Relaxed structures from a DFT study of an adlayer of tmeda on Al/Ni-terminated NiAl(110)

They can include metastable forms and reference structures, such as a clean host or a free molecule. Learned potentials proposed many of the starting structures, and made any amorphous part.

A slab (Al56C24H64N8Ni56), relaxed in rev-vdW-DF2 with the first 56 atoms held:
208
Lattice="14.112 0 0 -4.704 11.6418 0 0 0 25" pbc="T T F"
Ni 0 0 6
Ni 7.056 0 6
Al 4.704 0.832 6
Al 11.76 0.832 6
Ni 2.352 1.663 6
Ni 9.408 1.663 6
Al 0 2.495 6
Al 7.056 2.495 6
Ni 4.704 3.326 6
Ni 11.76 3.326 6
Al 2.352 4.158 6
Al 9.408 4.158 6
Ni 0 4.989 6
Ni 7.056 4.989 6
Al -2.352 5.821 6
Al 4.704 5.821 6
Ni 2.352 6.652 6
Ni 9.408 6.652 6
Al 0 7.484 6
Al 7.056 7.484 6
Ni -2.352 8.316 6
Ni 4.704 8.316 6
Al 2.352 9.147 6
Al 9.408 9.147 6
Ni 0 9.979 6
Ni 7.056 9.979 6
Al -2.352 10.81 6
Al 4.704 10.81 6
Ni 3.528 0 8.037
Ni 10.584 0 8.037
Al 1.176 0.832 8.037
Al 8.232 0.832 8.037
Ni 5.88 1.663 8.037
Ni 12.936 1.663 8.037
Al 3.528 2.495 8.037
Al 10.584 2.495 8.037
Ni 1.176 3.326 8.037
Ni 8.232 3.326 8.037
Al -1.176 4.158 8.037
Al 5.88 4.158 8.037
Ni 3.528 4.989 8.037
Ni 10.584 4.989 8.037
Al 1.176 5.821 8.037
Al 8.232 5.821 8.037
Ni -1.176 6.652 8.037
Ni 5.88 6.652 8.037
Al 3.528 7.484 8.037
Al 10.584 7.484 8.037
Ni 1.176 8.316 8.037
Ni 8.232 8.316 8.037
Al -1.176 9.147 8.037
Al 5.88 9.147 8.037
Ni -3.528 9.979 8.037
Ni 3.528 9.979 8.037
Al 1.176 10.81 8.037
Al 8.232 10.81 8.037
Ni 4.705 3.322 10.012
Ni 11.75 3.319 10.027
Al 2.352 4.16 10.046
Ni -0.002 4.992 10.016
Ni 7.066 4.999 10.025
Ni 0.004 9.98 10.03
Ni 7.055 9.976 10.038
Ni 0.017 0.01 10.06
Ni 7.078 0.012 10.058
Al 4.707 0.827 10.055
Al 11.757 0.824 10.077
Ni 2.332 1.646 10.066
Ni 9.396 1.648 10.062
Al -0.005 2.49 10.062
Al 7.064 2.492 10.071
Al 9.408 4.157 10.057
Al 4.706 5.827 10.067
Al 11.755 5.821 10.068
Ni 2.373 6.672 10.063
Ni 9.421 6.665 10.067
Al -0.002 7.486 10.06
Al 7.057 7.487 10.072
Ni -2.375 8.301 10.059
Ni 4.69 8.307 10.064
Al 9.41 9.149 10.08
Al 2.362 9.155 10.076
Al -2.354 10.805 10.077
Al 4.702 10.808 10.081
Ni 3.533 0.007 11.983
Ni 5.892 1.652 11.976
Ni 12.958 1.665 11.989
Ni 1.174 3.325 11.956
Ni 8.24 3.322 11.983
Ni 3.522 4.992 11.965
Ni 10.58 4.995 11.978
Ni -1.193 6.648 11.982
Ni 5.858 6.655 11.998
Ni 1.193 8.314 11.975
Ni 8.252 8.305 12.003
Ni -3.526 9.979 12.008
Ni 3.535 9.977 12.015
Ni 5.849 11.639 12.015
Al 3.555 2.505 12.113
Al -1.173 4.153 12.15
Al 5.877 4.159 12.121
Al 1.154 5.811 12.124
Al -1.17 9.149 12.14
Al 10.594 2.497 12.158
Al 8.217 5.816 12.16
Al 5.887 9.143 12.167
Al 1.18 10.807 12.163
Al 8.233 10.81 12.154
Al 8.225 0.838 12.519
Al 1.202 0.854 12.467
Al 3.515 7.454 12.509
Al 10.6 7.468 12.514
H 6.106 2.015 14.647
H 1.207 3.197 14.603
H 2.904 5.286 14.626
H 10.57 0.136 14.652
H 13.404 1.658 14.731
H 7.454 3.173 14.705
H -2 5.239 14.711
H 5.486 5.723 14.713
H 1.87 8.842 14.722
H -2.776 10.754 14.728
N 1.319 1.098 14.771
H 2.853 2.555 14.809
H 9.49 5.644 14.781
H 1.232 7.19 14.835
N 3.347 7.327 14.816
H 4.277 9.198 14.849
H 9.736 9.338 14.811
H 3.23 0.26 14.919
N 10.612 7.417 14.864
H 8.582 8.003 14.901
H -2.021 8.904 14.925
N 8.007 1.148 14.971
H 9.634 2.431 15.019
H -1.389 7.254 15.001
H 8.987 11.572 15.036
C 1.808 2.444 15.138
H 5.381 7.84 15.105
H 1.786 11.341 15.065
C 7.054 2.252 15.157
C 2.024 7.862 15.196
C 2.213 0.026 15.274
C -0.059 0.943 15.263
C 3.439 5.931 15.347
C 4.384 8.225 15.349
C 9.555 8.359 15.274
C 10.267 6.078 15.433
C -2.198 7.908 15.352
H 6.825 9.896 15.41
H 11.032 4.064 15.451
H 4.812 4.284 15.48
H 3.423 10.752 15.511
C 9.278 1.568 15.609
C 11.427 5.1 15.562
C 4.849 5.396 15.553
C 2.725 11.587 15.587
C 10.424 0.568 15.661
H -0.07 5.121 15.847
H 11.339 1.172 15.879
H 7.22 6.469 15.89
H 6.869 2.414 16.24
H 1.75 2.591 16.23
H 2.889 5.888 16.308
H 1.957 7.955 16.299
H -0.122 1.126 16.352
H 9.815 6.237 16.43
H 4.293 8.346 16.442
H 9.527 8.451 16.379
H 4.27 1.391 16.47
H -0.649 3.561 16.506
H -2.179 7.955 16.456
C 6.723 10.194 16.466
H 9.054 1.958 16.625
H 7.359 4.851 16.639
N 5.6 11.108 16.618
H 7.205 0.122 16.659
C -0.61 4.658 16.688
N -1.935 5.246 16.813
N 5.451 5.833 16.816
C 6.902 5.862 16.75
H 7.687 10.655 16.788
C -2.521 11.35 16.768
H -1.9 10.43 16.909
H 6.561 9.291 17.075
H -3.545 11.074 17.068
C 4.058 1.045 17.491
H -0.034 4.828 17.612
H 4.688 0.145 17.686
N 2.639 0.77 17.663
H 7.308 6.315 17.669
H 11.334 3.555 17.822
H 5.337 3.993 17.903
C 11.469 4.658 17.94
H 3.894 5.048 18.001
C 4.992 5.053 17.952
C 5.502 11.551 17.998
H 10.473 5.109 18.054
H 9.302 0.511 18.159
H 4.365 1.839 18.187
H 11.089 0.518 18.31
H 5.444 10.673 18.658
H 12.031 4.838 18.868
H 5.372 5.493 18.887
C 2.347 0.429 19.046
H 1.265 0.273 19.172
H -1.833 11.144 19.378
H 2.658 1.252 19.707

A slab (Al56C24H64N8Ni56), relaxed in rev-vdW-DF2 with the first 56 atoms held:
208
Lattice="14.112 0 0 -4.704 11.6418 0 0 0 25" pbc="T T F"
Ni 0 0 6
Ni 7.056 0 6
Al 4.704 0.832 6
Al 11.76 0.832 6
Ni 2.352 1.663 6
Ni 9.408 1.663 6
Al 0 2.495 6
Al 7.056 2.495 6
Ni 4.704 3.326 6
Ni 11.76 3.326 6
Al 2.352 4.158 6
Al 9.408 4.158 6
Ni 0 4.989 6
Ni 7.056 4.989 6
Al -2.352 5.821 6
Al 4.704 5.821 6
Ni 2.352 6.652 6
Ni 9.408 6.652 6
Al 0 7.484 6
Al 7.056 7.484 6
Ni -2.352 8.316 6
Ni 4.704 8.316 6
Al 2.352 9.147 6
Al 9.408 9.147 6
Ni 0 9.979 6
Ni 7.056 9.979 6
Al -2.352 10.81 6
Al 4.704 10.81 6
Ni 3.528 0 8.037
Ni 10.584 0 8.037
Al 1.176 0.832 8.037
Al 8.232 0.832 8.037
Ni 5.88 1.663 8.037
Ni 12.936 1.663 8.037
Al 3.528 2.495 8.037
Al 10.584 2.495 8.037
Ni 1.176 3.326 8.037
Ni 8.232 3.326 8.037
Al -1.176 4.158 8.037
Al 5.88 4.158 8.037
Ni 3.528 4.989 8.037
Ni 10.584 4.989 8.037
Al 1.176 5.821 8.037
Al 8.232 5.821 8.037
Ni -1.176 6.652 8.037
Ni 5.88 6.652 8.037
Al 3.528 7.484 8.037
Al 10.584 7.484 8.037
Ni 1.176 8.316 8.037
Ni 8.232 8.316 8.037
Al -1.176 9.147 8.037
Al 5.88 9.147 8.037
Ni -3.528 9.979 8.037
Ni 3.528 9.979 8.037
Al 1.176 10.81 8.037
Al 8.232 10.81 8.037
Ni 4.699 3.315 10.019
Ni 11.755 3.315 10.019
Al 2.353 4.157 10.047
Al 9.409 4.157 10.047
Ni 0.004 4.994 10.017
Ni 7.059 4.994 10.017
Ni 0 9.977 10.036
Ni 7.056 9.977 10.036
Ni 0.021 0.01 10.057
Ni 7.077 0.01 10.057
Al 4.703 0.822 10.067
Al 11.759 0.822 10.067
Ni 2.338 1.646 10.063
Ni 9.394 1.646 10.063
Al 0.003 2.49 10.068
Al 7.059 2.49 10.068
Al -2.354 5.822 10.068
Al 4.702 5.822 10.068
Ni 2.37 6.669 10.069
Ni 9.426 6.669 10.069
Al -0.002 7.486 10.065
Al 7.054 7.486 10.065
Ni -2.369 8.303 10.061
Ni 4.687 8.303 10.062
Al 2.359 9.153 10.079
Al 9.415 9.153 10.079
Al -2.354 10.805 10.078
Al 4.702 10.805 10.078
Ni 5.895 1.655 11.98
Ni 12.951 1.655 11.98
Ni 1.187 3.328 11.966
Ni 8.243 3.328 11.966
Ni 3.517 4.989 11.97
Ni 10.573 4.989 11.969
Ni -1.198 6.652 11.991
Ni 5.858 6.652 11.991
Ni 1.194 8.311 11.985
Ni 8.25 8.311 11.985
Ni -3.52 9.98 12.014
Ni 3.536 9.981 12.014
Ni -1.196 11.637 12.003
Ni 5.86 11.637 12.003
Al 3.544 2.499 12.139
Al 10.601 2.499 12.139
Al -1.18 4.159 12.125
Al 5.876 4.159 12.125
Al 1.149 5.811 12.132
Al 8.205 5.811 12.132
Al -1.171 9.143 12.162
Al 5.885 9.143 12.162
Al 1.181 10.811 12.154
Al 8.237 10.811 12.154
Al 1.193 0.851 12.508
Al 8.249 0.852 12.509
Al 3.529 7.459 12.506
Al 10.584 7.458 12.507
H 3.604 0.008 14.646
H 10.659 0.008 14.65
H -0.8 2.045 14.602
H 6.257 2.047 14.603
H 2.802 5.307 14.551
H 9.854 5.305 14.555
H 0.545 3.2 14.729
H 7.602 3.203 14.729
H -1.626 5.561 14.834
H 5.434 5.564 14.839
N 3.402 7.306 14.816
N 10.455 7.303 14.817
H 1.287 7.401 14.801
H 8.34 7.395 14.803
H 2.103 8.971 14.763
H 9.154 8.967 14.763
N 1.105 1.163 14.871
N 8.162 1.167 14.872
H 2.787 2.393 14.879
H 9.845 2.395 14.877
H -2.567 9.084 14.944
H 4.492 9.087 14.944
H 1.933 11.382 14.976
H 8.987 11.379 14.975
C 0.146 2.253 15.125
C 7.204 2.256 15.125
H -1.581 7.626 15.097
H 5.479 7.628 15.094
C 2.141 7.966 15.204
C 9.193 7.963 15.204
C 3.351 5.892 15.312
C 10.405 5.89 15.314
H -3.48 10.735 15.257
H 3.577 10.738 15.26
H 4.592 4.139 15.438
H 11.646 4.136 15.438
C -2.539 8.078 15.382
C 4.52 8.08 15.38
C -4.152 11.573 15.449
C 2.391 1.569 15.5
C 9.448 1.572 15.5
H -0.244 9.781 15.547
C 2.906 11.577 15.452
C 3.485 0.517 15.621
C 10.541 0.521 15.624
C 4.699 5.238 15.592
C 11.754 5.236 15.59
H 6.81 9.783 15.556
H 4.435 1.081 15.795
H 11.492 1.083 15.794
H -0.037 2.343 16.215
H 7.021 2.347 16.215
H 2.752 5.877 16.243
H 9.809 5.875 16.247
H 0.01 6.207 16.251
H 7.064 6.21 16.265
H 2.067 8.028 16.308
H 9.12 8.025 16.309
H 0.41 0.035 16.543
H 7.466 0.04 16.545
H 2.169 2.008 16.494
H 9.227 2.014 16.493
H -2.61 8.141 16.481
H 4.45 8.142 16.48
C -0.335 10.154 16.579
C 6.72 10.159 16.587
N -1.404 11.14 16.657
N 5.652 11.147 16.663
H 0.041 4.53 16.872
H 7.093 4.531 16.879
N -1.858 5.545 16.935
N 5.194 5.545 16.939
H 0.651 10.576 16.88
H 7.706 10.581 16.886
C -0.407 5.538 17.017
C 6.644 5.539 17.027
H -0.556 9.304 17.244
H 6.498 9.312 17.254
H 4.892 3.61 17.808
H 11.955 3.611 17.809
H 3.501 4.734 17.897
C 4.599 4.679 17.942
H 10.565 4.735 17.901
C 11.664 4.681 17.942
C 3.232 0.047 18.001
C 10.291 0.059 18.005
H -0.092 5.907 18.007
H 6.956 5.903 18.019
H 2.359 0.703 18.121
H 9.418 0.715 18.124
H 4.145 0.634 18.266
H 11.204 0.646 18.267
H -1.568 10.866 18.724
H 5.49 10.88 18.731
H 4.912 4.998 18.948
H 11.981 5.001 18.946

A slab (Al56C24H64N8Ni56), relaxed in rev-vdW-DF2 with the first 56 atoms held:
208
Lattice="14.112 0 0 -4.704 11.6418 0 0 0 25" pbc="T T F"
Ni 0 0 6
Ni 7.056 0 6
Al 4.704 0.832 6
Al 11.76 0.832 6
Ni 2.352 1.663 6
Ni 9.408 1.663 6
Al 0 2.495 6
Al 7.056 2.495 6
Ni 4.704 3.326 6
Ni 11.76 3.326 6
Al 2.352 4.158 6
Al 9.408 4.158 6
Ni 0 4.989 6
Ni 7.056 4.989 6
Al -2.352 5.821 6
Al 4.704 5.821 6
Ni 2.352 6.652 6
Ni 9.408 6.652 6
Al 0 7.484 6
Al 7.056 7.484 6
Ni -2.352 8.316 6
Ni 4.704 8.316 6
Al 2.352 9.147 6
Al 9.408 9.147 6
Ni 0 9.979 6
Ni 7.056 9.979 6
Al -2.352 10.81 6
Al 4.704 10.81 6
Ni 3.528 0 8.037
Ni 10.584 0 8.037
Al 1.176 0.832 8.037
Al 8.232 0.832 8.037
Ni 5.88 1.663 8.037
Ni 12.936 1.663 8.037
Al 3.528 2.495 8.037
Al 10.584 2.495 8.037
Ni 1.176 3.326 8.037
Ni 8.232 3.326 8.037
Al -1.176 4.158 8.037
Al 5.88 4.158 8.037
Ni 3.528 4.989 8.037
Ni 10.584 4.989 8.037
Al 1.176 5.821 8.037
Al 8.232 5.821 8.037
Ni -1.176 6.652 8.037
Ni 5.88 6.652 8.037
Al 3.528 7.484 8.037
Al 10.584 7.484 8.037
Ni 1.176 8.316 8.037
Ni 8.232 8.316 8.037
Al -1.176 9.147 8.037
Al 5.88 9.147 8.037
Ni -3.528 9.979 8.037
Ni 3.528 9.979 8.037
Al 1.176 10.81 8.037
Al 8.232 10.81 8.037
Ni 4.698 3.316 10.018
Ni 11.754 3.316 10.018
Al 2.352 4.159 10.046
Al 9.408 4.158 10.046
Ni 0.003 4.995 10.016
Ni 7.059 4.995 10.016
Ni -0.001 9.978 10.035
Ni 7.055 9.977 10.035
Ni 0.021 0.011 10.057
Ni 7.077 0.011 10.057
Al 4.702 0.823 10.066
Al 11.758 0.823 10.066
Ni 2.337 1.647 10.063
Ni 9.393 1.647 10.063
Al 0.002 2.49 10.067
Al 7.058 2.49 10.067
Al -2.354 5.823 10.067
Al 4.702 5.823 10.067
Ni 2.369 6.671 10.069
Ni 9.425 6.67 10.069
Al -0.003 7.487 10.065
Al 7.053 7.487 10.065
Ni -2.37 8.304 10.061
Ni 4.686 8.304 10.061
Al 2.359 9.154 10.078
Al 9.415 9.154 10.079
Al -2.355 10.806 10.078
Al 4.701 10.805 10.078
Ni 5.893 1.657 11.979
Ni 12.948 1.657 11.979
Ni 1.185 3.331 11.964
Ni 8.241 3.33 11.965
Ni 3.516 4.991 11.968
Ni 10.571 4.991 11.968
Ni -1.2 6.654 11.991
Ni 5.855 6.654 11.991
Ni 1.191 8.313 11.983
Ni 8.247 8.313 11.984
Ni -3.522 9.984 12.014
Ni 3.534 9.984 12.013
Ni -1.198 11.64 12.003
Ni 5.859 11.639 12.002
Al 3.544 2.502 12.137
Al 10.599 2.502 12.138
Al -1.182 4.16 12.123
Al 5.875 4.16 12.124
Al 1.147 5.813 12.131
Al 8.203 5.813 12.131
Al -1.173 9.145 12.162
Al 5.883 9.145 12.162
Al 1.178 10.813 12.153
Al 8.235 10.813 12.154
Al 1.19 0.855 12.505
Al 8.247 0.854 12.505
Al 3.525 7.462 12.505
Al 10.582 7.463 12.505
H 9.832 5.322 14.548
H 3.591 0.006 14.646
H -0.802 2.064 14.603
H 6.26 2.066 14.605
H 2.755 5.33 14.559
H 5.945 11.64 14.645
H 0.548 3.216 14.717
H 7.613 3.214 14.72
H -1.632 5.591 14.82
H 5.402 5.574 14.815
N 3.383 7.319 14.812
N 10.445 7.316 14.812
H 1.269 7.421 14.79
H 8.33 7.406 14.788
H 2.089 8.989 14.751
H 9.142 8.979 14.76
N 1.101 1.178 14.867
N 8.161 1.175 14.869
H 2.789 2.4 14.861
H 9.851 2.394 14.866
H 4.48 9.097 14.949
H -2.584 9.1 14.958
H 1.922 11.402 14.98
H 8.977 11.402 14.978
C 0.148 2.272 15.12
C 7.211 2.271 15.122
H -1.592 7.644 15.094
H 5.46 7.634 15.094
C 2.123 7.985 15.195
C 9.18 7.972 15.197
C 3.324 5.908 15.311
C 10.394 5.901 15.304
H -3.494 10.75 15.26
H 3.562 10.746 15.261
H 4.559 4.145 15.404
H 11.645 4.149 15.386
C -2.552 8.089 15.385
C 4.503 8.088 15.381
C 2.391 1.582 15.49
C 9.452 1.575 15.493
C -4.16 11.593 15.451
C 2.898 11.591 15.453
C 3.479 0.526 15.616
C 10.539 0.517 15.616
C 4.671 5.242 15.57
C 11.745 5.245 15.565
H -0.265 9.784 15.565
H 6.795 9.775 15.56
H 4.434 1.086 15.777
H 11.494 1.076 15.776
H -0.029 2.368 16.21
H 7.033 2.366 16.213
H 9.809 5.884 16.244
H 7.037 6.221 16.24
H 2.741 5.9 16.253
H -0.021 6.26 16.276
H 2.046 8.05 16.299
H 9.102 8.03 16.302
H 0.404 0.058 16.545
H 7.461 0.056 16.547
H 2.174 2.03 16.481
H 9.236 2.021 16.485
H -2.623 8.139 16.485
H 4.433 8.145 16.481
C -0.347 10.169 16.593
C 6.713 10.159 16.588
N -1.41 11.163 16.665
N 5.651 11.153 16.663
H 7.083 4.535 16.832
H 0.049 4.559 16.822
N -1.876 5.523 16.92
N 5.176 5.532 16.917
H 0.642 10.588 16.883
H 7.703 10.578 16.879
C -0.426 5.548 17.01
C 6.627 5.537 16.996
H -0.571 9.329 17.268
H 6.49 9.317 17.263
H 11.977 3.556 17.73
H 4.897 3.581 17.758
H 10.56 4.644 17.845
C 4.595 4.645 17.91
C 11.659 4.614 17.895
H 3.496 4.69 17.87
C 3.24 0.088 18.002
C 10.301 0.076 18.001
H -0.125 5.88 18.017
H 6.941 5.891 17.991
H 2.37 0.75 18.12
H 9.432 0.737 18.121
H 4.158 0.674 18.253
H 11.219 0.662 18.252
H -1.56 10.918 18.737
H 5.503 10.904 18.735
H 11.961 4.909 18.911
H 4.911 4.951 18.919
